CaTlN (P4/nmm)

This crystal was derived from CaInN (P4/nmm; itself a constructed crystal) by replacing In by Tl.

VASP relaxed the cell in r2SCAN, with PBE PAW potentials (N, Ca_sv, Tl_d), a 520 eV cutoff, Gaussian smearing of 0.1 eV. A copy was also relaxed with PBEsol (VASP).

Computing times, on virtual CPUs of a shared AMD EPYC server
Method | k-points | One run
r2SCAN (VASP) | 11×11×5 | 3.6 min on 2 CPUs
PBEsol (VASP) | 11×11×5 | 2.6 min on 1 CPU
r2SCAN+D3(BJ) (VASP) | 11×11×5 | 7.4 min on 1 CPU
MS-B86bl (VASP) | 11×11×5 | 4.1 min on 2 CPUs
HSE06 (VASP) | 10×10×4 | 26 min on 16 CPUs
HSE12s (VASP) | 10×10×4 | 29 min on 16 CPUs
One run is the wall time to compute the 6-atom cell from scratch, at fixed geometry with those k-points, plus any analysis of its bands, orbitals and charges, which differs between methods. HSE06 (VASP) takes its exact exchange from every second k-point along each axis. HSE12s (VASP) takes its exact exchange from every second k-point along each axis.

The thermal expansion is from quasi-harmonic theory to first order, for the perfect crystal. Against 74 measured crystals, r2SCAN's mean coefficient was typically 10% off, and one time in ten 30% or more. PBEsol's was no worse, at 9% and 21%. The phonons were computed in supercells, with k-meshes of their own and a smearing of 0.3 eV. The learned potential's expansion is only a rough guide: typically 10% off PBEsol's, and at times a third or more. A metal's electrons add a small part, which the learned potential leaves out. The heat capacity is that of harmonic phonons and any free electrons at the static lattice, with the work of expansion. Against 65 measured crystals, the heat capacity in r2SCAN or PBEsol was typically 1.5% off, and one time in ten 5% or more.

Tetragonal, P4/nmm (No. 129, origin choice 1), with a = 3.692 Å, c = 8.512 Å
N 2c (0, 1/2, 0.147)
Ca 2c (1/2, 0, 0.129)
Tl 2c (0, 1/2, 0.402)

Property | r2SCAN | PBEsol
Formation energy (eV/atom) | −0.494 | −0.450
Volume per atom (Å³) | 19.33 | 18.80
Mean linear thermal expansion coefficient at 300 K (10⁻⁶/K) | 16.0 | 16.2
Heat capacity at constant pressure at 300 K (J/(K·mol of atoms)) | 23.0 | 23.1

It has no band gap in r2SCAN, and the states at the Fermi level are mainly N p, Tl p and Tl s. It has none in HSE06 or HSE12s either. Local-orbital optB88-vdW in the program SIESTA disagrees on the formation energy, giving −0.676 eV/atom. MS-B86bl in the program VASP disagrees on the formation energy, giving −0.281 eV/atom.

At 0 K, r2SCAN finds no imaginary vibration at the zone centre.